Relaxed structures from a DFT study of these cases:
- Pd in place of one Ru atom 1.3 Å below the Al-terminated RuAl(100) surface
- Pd in place of one Ru atom 4.3 Å below the Al-terminated RuAl(100) surface

They can include metastable forms, forms that only their symmetry keeps from distorting, and reference structures, such as a clean host or a free molecule. Many lattices were held, and may come from another functional. Learned potentials proposed many of the starting structures, and made any amorphous part.

A slab (40 Al, 1 Pd and 31 Ru atoms), relaxed in rev-vdW-DF2 with the first 24 atoms held:
72
Lattice="8.4615 0 0 0 8.4615 0 0 0 25.5" pbc="T T F"
Al 0 0 5.5
Al 4.231 0 5.5
Al 2.115 2.115 5.5
Al 6.346 2.115 5.5
Al 0 4.231 5.5
Al 4.231 4.231 5.5
Al 2.115 6.346 5.5
Al 6.346 6.346 5.5
Ru 2.115 0 6.996
Ru 6.346 0 6.996
Ru 0 2.115 6.996
Ru 4.231 2.115 6.996
Ru 2.115 4.231 6.996
Ru 6.346 4.231 6.996
Ru 0 6.346 6.996
Ru 4.231 6.346 6.996
Al 0 0 8.492
Al 4.231 0 8.492
Al 2.115 2.115 8.492
Al 6.346 2.115 8.492
Al 0 4.231 8.492
Al 4.231 4.231 8.492
Al 2.115 6.346 8.492
Al 6.346 6.346 8.492
Ru 2.116 0 9.985
Ru 6.346 0 9.985
Ru 0 2.116 9.986
Ru 4.231 2.116 9.986
Ru 2.115 4.231 9.985
Ru 6.346 4.231 9.984
Ru 0 6.346 9.986
Ru 4.232 6.346 9.986
Al 0.004 0 11.471
Al 4.227 0 11.471
Al 2.115 2.112 11.471
Al 6.346 2.123 11.476
Al 4.238 4.231 11.476
Al 8.454 4.231 11.476
Al 6.346 6.339 11.476
Al 2.115 6.35 11.471
Ru 6.346 0.001 12.945
Ru 2.115 4.231 12.945
Ru 2.115 0.001 12.982
Ru 0.002 2.114 12.977
Ru 4.229 2.114 12.976
Ru 6.346 4.231 12.982
Ru 0.002 6.348 12.976
Ru 4.229 6.348 12.976
Al 4.278 0.001 14.415
Al 8.415 0.001 14.416
Al 6.347 2.113 14.448
Al 2.116 2.163 14.416
Al 0.003 4.231 14.448
Al 4.228 4.231 14.448
Al 2.116 6.299 14.415
Al 6.347 6.35 14.448
Pd 2.116 0 15.97
Ru 6.347 0.001 16
Ru 2.116 4.231 16
Ru 6.347 4.231 16.031
Ru 0.034 2.082 16.051
Ru 4.198 2.083 16.051
Ru 0.034 6.38 16.051
Ru 4.198 6.38 16.05
Al 4.283 0 17.328
Al 8.411 0 17.328
Al 6.347 2.109 17.265
Al 2.117 2.167 17.328
Al 0.007 4.231 17.265
Al 4.226 4.231 17.263
Al 2.116 6.295 17.328
Al 6.347 6.352 17.264

A slab (40 Al, 1 Pd and 31 Ru atoms), relaxed in rev-vdW-DF2 with the first 24 atoms held:
72
Lattice="8.4615 0 0 0 8.4615 0 0 0 25.5" pbc="T T F"
Al 0 0 5.5
Al 4.231 0 5.5
Al 2.115 2.115 5.5
Al 6.346 2.115 5.5
Al 0 4.231 5.5
Al 4.231 4.231 5.5
Al 2.115 6.346 5.5
Al 6.346 6.346 5.5
Ru 2.115 0 6.996
Ru 6.346 0 6.996
Ru 0 2.115 6.996
Ru 4.231 2.115 6.996
Ru 2.115 4.231 6.996
Ru 6.346 4.231 6.996
Ru 0 6.346 6.996
Ru 4.231 6.346 6.996
Al 0 0 8.492
Al 4.231 0 8.492
Al 2.115 2.115 8.492
Al 6.346 2.115 8.492
Al 0 4.231 8.492
Al 4.231 4.231 8.492
Al 2.115 6.346 8.492
Al 6.346 6.346 8.492
Ru 2.117 0.001 9.99
Ru 6.345 0.001 9.99
Ru 0 2.115 9.975
Ru 4.231 2.115 9.986
Ru 2.116 4.23 9.99
Ru 6.345 4.23 9.99
Ru 0 6.346 10.008
Ru 4.231 6.346 9.975
Al 0 0.04 11.455
Al 4.231 0.005 11.486
Al 2.121 2.116 11.487
Al 6.341 2.115 11.486
Al 0 4.191 11.455
Al 4.231 4.226 11.487
Al 2.155 6.346 11.455
Al 6.306 6.346 11.455
Ru 0 2.116 12.974
Ru 4.231 2.115 12.98
Ru 2.1 4.246 12.98
Ru 6.362 4.246 12.98
Pd 0 6.346 12.976
Ru 4.231 6.347 12.974
Ru 2.1 8.446 12.98
Ru 6.362 8.446 12.98
Al 0 0.046 14.484
Al 4.231 0.003 14.46
Al 2.119 2.116 14.46
Al 6.343 2.116 14.46
Al 0 4.184 14.484
Al 4.231 4.228 14.46
Al 2.162 6.346 14.484
Al 6.3 6.346 14.484
Ru 0 2.115 16.046
Ru 4.231 2.115 16.033
Ru 2.114 4.232 16.028
Ru 6.348 4.232 16.028
Ru 0 6.346 15.968
Ru 4.231 6.346 16.046
Ru 2.114 8.46 16.028
Ru 6.348 8.46 16.027
Al 4.231 0.002 17.288
Al 2.118 2.115 17.288
Al 6.344 2.115 17.288
Al 0 4.247 17.282
Al 4.231 4.228 17.288
Al 2.099 6.346 17.282
Al 6.363 6.346 17.282
Al 0 8.445 17.281
